Relaxed point defects in KYHgTe3 (Cmcm)

Each is one defect in a periodic cell, named by the atoms that it adds and removes. Nearby atoms may have rearranged, and its site needn't be the most stable one. Unless it was free, the lattice is the bulk crystal's, which may come from another functional.

Y in place of one Te atom (Hg8K8Te23Y9, charge -2, atomic moments summing to 0.6 μB), loosely relaxed in r2SCAN+rVV10:
48
Lattice="-6.6617 -7.7374 0 4.4412 0 11.6971 -11.1029 7.7374 0" pbc="T T T"
Te -15.287 2.447 0.172
Y -6.544 -3.688 0.513
Te -11.022 -2.002 0.508
Te -1.922 -1.836 0.623
Te -8.829 5.718 0.559
Hg -6.847 -1.213 2.233
Te -6.673 -6.211 2.789
K -6.66 4.028 2.811
Hg -10.989 -0.625 2.947
Hg -15.592 -0.465 2.899
Te -4.675 1.019 2.87
Te -8.747 1.14 2.896
Te -13.219 1.162 2.896
Hg -2.216 -0.395 2.958
K -11.019 3.939 2.969
K -9.22 -3.901 3.253
K -4.13 -3.768 3.476
Te -6.64 -2.043 5.169
Te -11.209 -2.107 5.313
Te -9.071 5.813 5.273
Te -2.113 -1.877 5.365
Y -0.119 0.379 5.664
Y -8.854 -0.062 5.834
Y -13.351 0.026 5.857
Y -4.526 0.08 5.89
Te -4.456 -5.644 6.341
Te -2.428 2.288 6.34
Te -6.763 2.172 6.412
Te -11.045 1.986 6.455
K -2.333 -4.04 8.104
K -6.526 -3.868 8.572
Hg -1.332 0.614 8.573
Te -8.728 -1.296 8.685
Hg -6.565 0.591 8.716
Te -6.896 6.542 8.674
Te -4.282 -1.031 8.813
Hg 1.584 0.258 8.77
K -4.478 3.863 8.784
K -9.114 3.84 8.884
Hg -11.074 0.631 9.106
Te -0.853 -2.077 10.152
Te -2.136 2.082 11.028
Te -4.241 -5.33 11.054
Te -6.692 2.195 11.073
Y -13.049 0.18 11.401
Y -8.953 0.075 11.486
Y -4.501 0.205 11.639
Y 0.263 0.226 11.63

Y in place of one K atom (Hg8K7Te24Y9, charge +2), loosely relaxed in r2SCAN+rVV10:
48
Lattice="-6.6617 -7.7374 0 4.4412 0 11.6971 -11.1029 7.7374 0" pbc="T T T"
Te -6.671 -2.081 0.55
Te -2.276 -2.081 0.606
Te -8.678 5.397 0.726
Te -11.186 -2.204 0.768
Te -6.634 -6.584 2.912
K -8.77 -3.793 2.919
K -4.47 -3.741 2.928
Hg -15.563 -0.601 2.927
Hg -6.62 -0.624 2.919
Hg -2.297 -0.535 2.93
Hg -11.014 -0.352 2.916
Te -13.364 1.227 2.92
Te -8.745 1.353 2.92
Te -4.569 1.411 2.912
K -11.178 3.977 2.936
Y -6.6 4.357 2.927
Te -11.191 -2.212 5.069
Te -8.704 5.432 5.149
Te -6.653 -2.084 5.285
Te -2.274 -2.071 5.259
Y -8.832 0.01 5.843
Y -13.313 -0.037 5.871
Y -0.034 -0.036 5.857
Y -4.455 0.051 5.85
Te -4.433 -5.726 6.371
Te -11.097 2.036 6.395
Te -6.676 2.134 6.397
Te -2.169 2.1 6.373
K -2.227 -4.006 8.74
Te -8.87 -1.243 8.733
K -4.429 3.722 8.731
K -6.616 -3.998 8.757
Te -4.448 -1.165 8.79
Te -0.01 -1.222 8.752
Hg -11.111 0.569 8.767
Hg -6.681 0.645 8.761
Hg -2.2 0.648 8.75
Hg 2.243 0.579 8.761
K -8.927 3.71 8.823
Te -6.659 6.445 8.793
Te -4.412 -5.67 11.125
Te -2.229 2.128 11.121
Te -11.127 1.99 11.159
Te -6.678 2.048 11.164
Y -8.883 -0.039 11.665
Y -4.401 0.026 11.689
Y -0.022 0.032 11.684
Y 4.386 -0.049 11.675

Y in place of one K atom (Hg8K7Te24Y9, charge +1, atomic moments summing to 0.6 μB), relaxed in r2SCAN+rVV10:
48
Lattice="-6.6617 -7.7374 0 4.4412 0 11.6971 -11.1029 7.7374 0" pbc="T T T"
Y -4.446 -0.009 0.023
Y -8.862 0.099 0.147
Te -6.717 -2.064 0.609
Te -2.262 -2.149 0.591
Te -11.281 -2.25 0.708
Te -8.797 5.477 0.665
Te -6.69 -6.599 2.912
K -8.847 -3.752 2.925
K -4.447 -3.846 2.938
Hg -2.326 -0.631 2.944
Hg -15.59 -0.542 2.914
Hg -6.619 -0.542 2.935
Hg -10.636 -0.43 2.922
Te -13.259 1.074 2.889
Te -4.419 1.296 2.939
Te -8.413 1.753 2.917
K -11.211 3.903 2.931
Y -6.734 4.552 2.906
Te -11.295 -2.271 5.108
Te -8.814 5.487 5.164
Te -6.709 -2.062 5.262
Te -2.271 -2.144 5.298
Y -8.849 0.104 5.676
Y -13.323 -0.036 5.838
Y -0.044 -0.074 5.862
Y -4.44 0 5.894
Te -4.465 -5.733 6.374
Te -11.129 2.059 6.367
Te -6.643 2.129 6.418
Te -2.179 2.073 6.384
Te -8.88 -1.2 8.648
K -2.267 -4.006 8.728
Hg -11.127 0.569 8.74
K -4.406 3.724 8.719
K -6.635 -3.974 8.816
Te -0.006 -1.256 8.77
Hg -6.655 0.648 8.764
Hg -2.185 0.633 8.769
Hg 2.227 0.565 8.767
K -8.92 3.689 8.81
Te -6.666 6.443 8.766
Te -4.447 -1.163 8.878
Te -4.42 -5.692 11.132
Te -11.151 1.991 11.141
Te -2.2 2.108 11.118
Te -6.699 2.061 11.176
Y -8.885 -0.052 11.607
Y -6.714 7.651 11.677

Y in place of one Hg atom (Hg7K8Te24Y9, charge +1), relaxed in r2SCAN+rVV10:
48
Lattice="-6.6617 -7.7374 0 4.4412 0 11.6971 -11.1029 7.7374 0" pbc="T T T"
Y -13.35 -0.018 0.029
Te -11.113 -2.139 0.53
Te -2.211 -2.136 0.525
Te -6.661 -2.011 0.629
Te -8.885 5.61 0.562
Te -6.647 -6.549 2.919
K -4.404 -3.799 2.922
K -8.85 -3.725 2.927
Hg -11.214 -0.767 2.934
Hg -2.106 -0.752 2.923
Hg -15.539 -0.638 2.925
Te -13.32 1.18 2.928
Te -9.106 1.25 2.914
Te -4.219 1.253 2.919
K -11.132 4.02 2.919
K -6.68 3.981 2.92
Y -6.66 -0.265 2.953
Te -6.651 -2.053 5.235
Te -11.128 -2.156 5.327
Te -2.195 -2.145 5.32
Te -8.88 5.606 5.287
Y 0.04 -0.011 5.818
Y -13.345 -0.018 5.861
Y -4.321 -0.012 5.948
Y -8.992 -0.028 5.979
Te -6.657 2.04 6.31
Te -4.428 -5.626 6.402
Te -11.125 2.109 6.412
Te -2.182 2.105 6.423
K -6.65 -3.976 8.719
Te 0.016 -1.213 8.743
Hg -6.676 0.62 8.712
K -8.886 3.743 8.717
Te -8.9 -1.224 8.803
Te -4.432 -1.228 8.774
Hg -11.122 0.638 8.779
Hg -2.194 0.639 8.797
Hg 2.241 0.646 8.765
K -4.451 3.738 8.762
Te -6.665 6.521 8.775
K -2.204 -3.975 8.856
Te -4.42 -5.623 11.136
Te -6.705 2.106 11.073
Te -11.098 2.091 11.15
Te -2.225 2.07 11.184
Y -4.55 0.015 11.597
Y 0.098 -0.001 11.564
Y -6.643 7.717 11.69

Hg in place of one Te atom (Hg9K8Te23Y8, charge +2), loosely relaxed in r2SCAN+rVV10:
48
Lattice="-6.6617 -7.7374 0 4.4412 0 11.6971 -11.1029 7.7374 0" pbc="T T T"
Y -17.706 -0.014 0.009
Y -13.39 -0.044 0.01
Hg -6.637 -1.911 0.337
Te -11.03 -2.111 0.528
Te -2.301 -2.068 0.544
Te -8.904 5.586 0.576
Te -6.655 -6.533 2.941
Hg -2.135 -0.695 2.949
Hg -15.549 -0.647 2.934
Te -8.962 1.135 2.861
Te -4.394 1.148 2.901
Te -13.31 1.156 2.914
K -6.696 3.919 2.923
K -11.106 3.968 2.937
K -8.947 -3.789 3.002
K -4.349 -3.82 3.017
Hg -11.185 -0.754 2.951
Hg -6.683 -0.382 3.199
Te -6.643 -2.217 5.214
Te -11.154 -2.194 5.318
Te -2.192 -2.146 5.325
Te -8.903 5.606 5.297
Y 0.012 -0.019 5.845
Y -8.941 -0.122 5.909
Y -4.387 -0.079 5.917
Y -13.344 -0.045 5.85
Te -11.076 2.031 6.336
Te -6.67 1.977 6.339
Te -4.451 -5.651 6.394
Te -2.234 2.08 6.377
K -2.156 -3.993 8.541
K -8.917 3.789 8.58
Hg -6.702 0.57 8.73
Hg -2.244 0.649 8.743
K -4.484 3.728 8.705
K -6.693 -4.011 8.754
Te -8.921 -1.26 8.791
Hg -11.108 0.645 8.753
Hg 2.272 0.66 8.77
Te -6.662 6.536 8.798
Te -4.432 -1.248 8.874
Te 0.002 -1.153 8.891
Te -6.832 2.182 11.037
Te -4.263 -5.468 11.107
Te -11.099 2.111 11.127
Te -2.243 2.003 11.186
Y -4.718 0.221 11.615
Y 0.273 0.275 11.631

Hg in place of one Te atom (Hg9K8Te23Y8, charge -2), relaxed in r2SCAN+rVV10:
48
Lattice="-6.6617 -7.7374 0 4.4412 0 11.6971 -11.1029 7.7374 0" pbc="T T T"
Y -13.387 -0.032 0.083
Y -11.084 7.629 0.281
Te -2.276 -2.159 0.466
Te -6.686 -2.101 0.531
Te -8.805 5.532 0.533
Te -11.101 -2.085 0.566
Hg -6.594 -5.741 2.925
K -9.031 -3.614 2.916
K -4.27 -3.508 2.895
Hg -11.171 -0.579 2.945
Hg -6.654 -0.597 2.895
Hg -1.69 -0.437 2.911
Te -4.417 1.138 2.868
Te -8.896 1.209 2.915
K -11.135 3.968 2.923
K -6.654 3.965 2.931
Hg -9.398 7.236 2.932
Te -13.384 1.16 2.961
Te -2.274 -2.177 5.342
Te -11.087 -2.094 5.316
Te -6.689 -2.093 5.265
Te -8.789 5.529 5.33
Y 0.012 -0.115 5.558
Y -4.399 -0.033 5.758
Y -13.37 -0.06 5.865
Y -8.87 0.015 5.871
Te -4.498 -5.686 6.344
Te -2.169 2.072 6.284
Te -11.11 2.074 6.428
Te -6.624 2.096 6.402
K -6.646 -4.02 8.733
K -2.23 -3.981 8.716
Te -0.008 -1.171 8.653
Hg -2.217 0.638 8.682
Te -8.879 -1.208 8.789
Te -4.45 -1.202 8.753
Hg -11.106 0.635 8.821
Hg -6.667 0.622 8.767
Hg 2.224 0.636 8.761
K -8.899 3.814 8.782
K -4.458 3.775 8.814
Te -6.658 6.567 8.878
Te -6.697 2.07 11.148
Te -2.208 2.073 11.082
Te -4.386 -5.678 11.173
Te -11.16 2.066 11.219
Y 0.041 -0.057 11.655
Y -4.445 0.005 11.67

Hg in place of one Te atom (Hg9K8Te23Y8, charge -4), loosely relaxed in r2SCAN+rVV10:
48
Lattice="-6.6617 -7.7374 0 4.4412 0 11.6971 -11.1029 7.7374 0" pbc="T T T"
Y -13.302 -0.044 0.079
Te -8.41 -5.578 0.205
Y -11.019 7.568 0.244
Te -2.235 -2.223 0.425
Te -10.988 -2.072 0.509
Te -6.509 -1.96 0.472
Te -8.692 5.502 0.548
K -4.36 -3.653 2.851
Hg -11.148 -0.595 2.897
Hg -6.598 -0.581 2.889
Hg -1.67 -0.608 2.901
Hg -16.048 -0.418 2.909
Te -4.364 1.107 2.853
Te -13.33 1.159 2.942
Te -8.868 1.217 2.895
K -6.584 3.932 2.923
K -11.11 3.981 2.912
K -9.001 -3.509 2.959
Hg -6.824 -5.816 3.144
Te -2.368 -2.245 5.332
Te -11.117 -2.058 5.317
Te -6.739 -2.077 5.28
Te -8.794 5.511 5.278
Y -0.028 -0.146 5.566
Y -4.415 -0.056 5.71
Y -13.449 -0.024 5.896
Y -8.898 0.049 5.853
Te -4.512 -5.71 6.21
Te -2.229 2.035 6.315
Te -11.127 2.091 6.406
Te -6.644 2.107 6.399
K -6.731 -3.937 8.505
Te -0.251 -1.485 8.582
Hg -2.166 0.56 8.685
Te -8.895 -1.185 8.763
Te -4.466 -1.238 8.751
Hg -11.177 0.596 8.778
Hg -6.631 0.595 8.754
K -8.916 3.837 8.752
K -4.526 3.894 8.84
K -2.414 -4.244 8.899
Te -6.848 6.751 8.873
Hg 1.69 0.986 8.95
Te -2.106 2.133 11.009
Te -6.613 2.076 11.125
Te -11.015 2.019 11.186
Y 0.309 0.086 11.436
Y -4.315 0.032 11.63

Hg in place of one Te atom (Hg9K8Te23Y8, charge +1, atomic moments summing to 0.6 μB), loosely relaxed in r2SCAN+rVV10:
48
Lattice="-6.6617 -7.7374 0 4.4412 0 11.6971 -11.1029 7.7374 0" pbc="T T T"
Y -17.732 -0.001 0.036
Y -13.362 -0.023 0.019
Y -9.04 0.175 0.047
Y -4.277 0.232 0.052
Te -11.035 -2.09 0.573
Te -2.307 -2.05 0.592
Te -8.9 5.615 0.586
Hg -6.68 -0.781 2.514
Te -13.334 1.162 2.94
K -11.119 3.958 2.942
K -6.673 3.961 2.937
Te -6.657 -6.531 2.966
K -8.936 -3.789 2.985
K -4.381 -3.79 3.027
Hg -15.564 -0.653 2.964
Hg -11.113 -0.656 2.971
Hg -2.219 -0.611 2.98
Te -8.881 1.173 2.957
Te -4.475 1.173 2.977
Te -6.654 -2.093 5.111
Te -11.129 -2.152 5.323
Te -2.211 -2.123 5.333
Te -8.909 5.605 5.332
Y -8.871 -0.066 5.856
Y -13.332 -0.047 5.866
Y -4.457 -0.044 5.879
Y -0.008 -0.023 5.876
Te -4.452 -5.665 6.406
Te -11.082 2.047 6.365
Te -6.66 2.059 6.432
Te -2.241 2.09 6.38
K -2.186 -4.008 8.516
K -6.683 -3.969 8.668
Hg -2.236 0.654 8.741
K -8.913 3.767 8.684
Te -8.899 -1.228 8.797
Hg -11.105 0.636 8.767
Hg -6.67 0.591 8.785
Hg 2.241 0.662 8.801
K -4.46 3.747 8.75
Te -6.673 6.544 8.823
Te -4.427 -1.224 8.889
Te -0.003 -1.157 8.925
Te -4.335 -5.508 11.15
Te -11.112 2.117 11.146
Te -6.757 2.15 11.127
Te -2.228 2.067 11.161
Hg -2.155 -2.305 11.635

Hg in place of one K atom (Hg9K7Te24Y8, charge +1), loosely relaxed in r2SCAN+rVV10:
48
Lattice="-6.6617 -7.7374 0 4.4412 0 11.6971 -11.1029 7.7374 0" pbc="T T T"
Y -13.101 0.019 0.023
Y -0.087 0.025 0.01
Y -4.343 -0.086 0.082
Te -11.018 -2.188 0.479
Te -6.579 -2.156 0.59
Te -8.779 5.769 0.601
Te -2.154 -2.172 0.658
Hg -8.334 3.152 1.207
Te -6.66 -6.571 2.936
Hg -11.486 -1.051 2.915
Hg -6.621 -0.589 2.918
Te -8.992 1.05 2.898
Te -13.263 1.165 2.939
Te -4.481 1.298 2.894
K -4.43 -3.798 3.022
K -8.862 -3.742 2.971
Hg -2.326 -0.579 2.974
Hg -15.525 -0.623 3.083
K -11.123 4.007 3.23
Te -2.219 -2.05 5.343
Te -6.636 -2.04 5.291
Te -10.974 -2.054 5.388
Te -8.816 5.624 5.384
Y -4.429 0.068 5.792
Y -13.25 -0.013 5.892
Y 0.069 0.009 5.862
Y -8.796 0.084 5.982
Te -4.36 -5.623 6.407
Te -2.165 2.146 6.366
Te -6.61 2.208 6.38
Te -11.052 2.136 6.483
K -6.617 -3.999 8.65
Hg -2.258 0.516 8.594
Te -4.458 -1.239 8.747
Hg -6.585 0.71 8.703
K -4.361 3.809 8.668
K -2.158 -3.983 8.841
Te -8.797 -1.165 8.809
Te 0.03 -1.171 8.823
Hg -11.083 0.61 8.811
Hg 2.272 0.645 8.765
Te -6.641 6.515 8.821
K -8.88 3.761 8.862
Te -2.057 2.041 11.001
Te -4.435 -5.632 11.148
Te -6.515 2.127 11.132
Te -11.033 1.972 11.232
Y -4.336 -0.119 11.639

Hg in place of one Y atom (Hg9K8Te24Y7, charge -1), relaxed in r2SCAN+rVV10:
48
Lattice="-6.6617 -7.7374 0 4.4412 0 11.6971 -11.1029 7.7374 0" pbc="T T T"
Y -8.882 -0.002 -0.001
Y -4.412 -0.177 0.089
Te -11.209 -2.046 0.507
Te -9.103 5.908 0.486
Te -6.749 -2.154 0.594
Te -2.406 -2.353 0.689
K -8.936 -3.758 2.883
Hg -2.123 -0.688 2.879
Hg -11.101 -0.61 2.894
Hg -6.657 -0.637 2.936
Te -13.3 1.244 2.865
Te -8.872 1.219 2.9
K -6.673 3.998 2.92
Hg -15.595 -0.488 2.956
Te -4.425 1.159 2.951
K -11.118 4.017 2.972
Te -6.724 -6.471 3.136
K -4.501 -3.822 3.061
Te -11.087 -2.103 5.231
Te -8.883 5.645 5.245
Te -6.692 -2.1 5.313
Te -2.237 -2.11 5.345
Y -13.307 0.021 5.803
Y -8.896 0.02 5.832
Y -4.428 -0.022 5.862
Y -0.018 -0.015 5.887
Te -4.44 -5.635 6.443
Te -11.089 2.104 6.351
Te -6.631 2.098 6.376
Te -2.238 2.103 6.465
K -8.818 3.822 8.622
Te -6.604 6.478 8.555
K -2.198 -4.016 8.725
Te -8.898 -1.155 8.744
Hg 2.268 0.502 8.73
K -6.655 -3.999 8.776
Te -4.452 -1.223 8.795
Te -0.018 -1.238 8.831
Hg -6.665 0.637 8.755
Hg -2.225 0.607 8.802
Hg -11.205 0.691 8.83
K -4.389 3.765 8.805
Te -10.908 2.367 11
Te -6.564 2.155 11.095
Te -4.216 -5.901 11.207
Te -2.122 2.054 11.183
Y -8.92 0.197 11.599
Hg 4.383 -0.065 11.694

Hg in place of one Y atom (Hg9K8Te24Y7, charge -2, atomic moments summing to 0.6 μB), relaxed in r2SCAN+rVV10:
48
Lattice="-6.6617 -7.7374 0 4.4412 0 11.6971 -11.1029 7.7374 0" pbc="T T T"
Y -4.417 -0.09 0.031
Te -11.114 -2.068 0.53
Te -8.852 5.728 0.545
Te -2.431 -2.291 0.642
Te -6.735 -2.127 0.579
Hg -2.152 -0.648 2.842
K -8.92 -3.77 2.856
Hg -11.101 -0.595 2.898
Hg -6.666 -0.629 2.928
Hg -15.6 -0.506 2.894
Te -8.873 1.231 2.921
Te -13.286 1.251 2.9
K -6.677 4.035 2.87
K -11.103 4.075 2.872
K -4.498 -3.813 3.02
Te -4.454 1.187 2.951
Te -6.716 -6.474 3.1
Te -11.087 -2.106 5.232
Te -8.885 5.647 5.24
Te -6.691 -2.098 5.305
Te -2.235 -2.097 5.311
Y -13.32 0.012 5.831
Y -8.9 0.018 5.848
Y -4.425 -0.017 5.846
Y -0.004 -0.005 5.857
Te -11.09 2.095 6.388
Te -6.634 2.098 6.387
Te -4.437 -5.642 6.45
Te -2.241 2.109 6.46
Te -6.614 6.47 8.583
Te -8.873 -1.181 8.742
K -8.831 3.81 8.666
K -2.219 -4.072 8.826
K -6.647 -4.031 8.828
Te -4.45 -1.227 8.775
Te -0.038 -1.248 8.793
Hg 2.271 0.512 8.792
Hg -6.66 0.632 8.766
Hg -2.223 0.599 8.795
K -4.402 3.775 8.832
Hg -11.188 0.647 8.866
Te -4.459 -5.734 11.147
Te -6.585 2.136 11.111
Te -10.888 2.296 11.052
Te -2.206 2.075 11.161
Y -4.441 0.004 11.696
Y -8.908 0.101 11.658
Hg -6.691 7.689 11.694

One K vacancy (Hg16K15Te48Y16, charge -1), relaxed in r2SCAN+rVV10:
95
Lattice="8.8823 0 -11.6971 -8.8823 0 -11.6971 0 15.4749 0" pbc="T T T"
Te 0.001 5.633 -22.837
Te 0.004 1.198 -20.471
Hg -0.002 7.119 -20.472
Te -2.167 8.996 -20.471
Te 2.163 9.001 -20.471
Hg -2.134 14.739 -20.469
Hg 2.169 14.759 -20.469
Te -0.002 5.633 -18.105
Te -2.219 13.368 -18.064
Te 2.223 13.37 -18.07
Y -2.218 7.748 -17.557
Y 2.218 7.749 -17.557
Y 0.004 15.458 -17.556
Y -4.422 0 -17.55
Y 4.431 0.001 -17.55
Te -2.21 2.113 -16.987
Te 2.217 2.113 -16.987
Te -4.445 9.842 -16.989
Te 4.449 9.843 -16.989
Te 0.003 9.855 -16.998
Hg -6.657 0.631 -14.621
Hg -2.217 0.632 -14.622
Hg 2.226 0.631 -14.622
K 0.002 3.748 -14.616
K -4.439 3.754 -14.621
K 4.444 3.754 -14.624
Te -2.218 6.535 -14.616
Te 2.214 6.533 -14.618
Hg -4.443 8.355 -14.623
Hg -0.001 8.386 -14.643
Hg 4.44 8.353 -14.624
K -6.664 11.488 -14.609
K -2.217 11.488 -14.632
K 2.219 11.488 -14.634
K 6.666 11.488 -14.612
Te -4.438 14.271 -14.621
Te 0.003 14.272 -14.611
Te 4.445 14.271 -14.621
Te -6.663 2.111 -12.255
Te -2.215 2.107 -12.251
Te 6.673 2.113 -12.257
Te -4.437 9.841 -12.258
Te 4.439 9.843 -12.259
Te 2.227 2.104 -12.249
Te 0.001 9.835 -12.248
Y -4.451 0.003 -11.694
Y 0.005 0.003 -11.693
Y 4.46 0.002 -11.692
Y -6.664 7.747 -11.685
Y -2.219 7.737 -11.694
Y 2.221 7.738 -11.694
Y 6.664 7.746 -11.686
Y -8.878 15.458 -11.689
Te -6.655 13.373 -11.172
Te 6.662 13.371 -11.177
Te -4.44 5.648 -11.125
Te 0.001 5.636 -11.136
Te 4.442 5.646 -11.124
Te -2.222 13.377 -11.142
Te 2.227 13.375 -11.138
Te -4.47 1.186 -8.773
Te 0.004 1.207 -8.77
Te 4.49 1.178 -8.771
K -6.656 3.983 -8.772
K -2.235 3.985 -8.773
K 2.244 3.98 -8.774
K 6.663 3.984 -8.773
Hg 0.001 7.134 -8.775
Hg -4.543 7.172 -8.77
Hg 4.538 7.165 -8.769
Te -2.238 8.941 -8.771
Te 2.243 8.942 -8.772
K -4.507 11.734 -8.771
K 0.006 11.718 -8.774
K 4.514 11.737 -8.773
Hg -2.23 14.856 -8.773
Hg 2.246 14.86 -8.772
Te -4.443 5.646 -6.416
Te -0.001 5.629 -6.416
Te 4.444 5.641 -6.415
Te -2.218 13.373 -6.404
Te 2.226 13.373 -6.405
Y 0.005 0.002 -5.852
Y 2.22 7.733 -5.851
Y -2.217 7.734 -5.848
Te -2.213 2.106 -5.296
Te 2.225 2.106 -5.296
Te 0.003 9.835 -5.289
Hg -2.216 0.63 -2.924
K 0.004 3.748 -2.927
Te -2.215 6.532 -2.927
Te 2.213 6.533 -2.926
Hg -0.001 8.387 -2.894
Te 0.004 14.27 -2.938
Te 0.002 9.849 -0.535
